Relaxed crystal structures

Fe5Co24 (I-43m), relaxed in r2SCAN:
{"group": "I-43m", "cell": {"a": 8.614}, "sites": [["Fe", "2a", 0, 0, 0], ["Fe", "8c", 0.1833, 0.1833, 0.1833], ["Co", "24g", 0.0912, 0.0912, 0.7171], ["Co", "24g", 0.1419, 0.1419, 0.4592]]}

FeCo7 (Im-3m), relaxed in r2SCAN:
{"group": "Im-3m", "cell": {"a": 5.615}, "sites": [["Fe", "2a", 0, 0, 0], ["Co", "6b", 0, 0.5, 0.5], ["Co", "8c", 0.25, 0.25, 0.25]]}
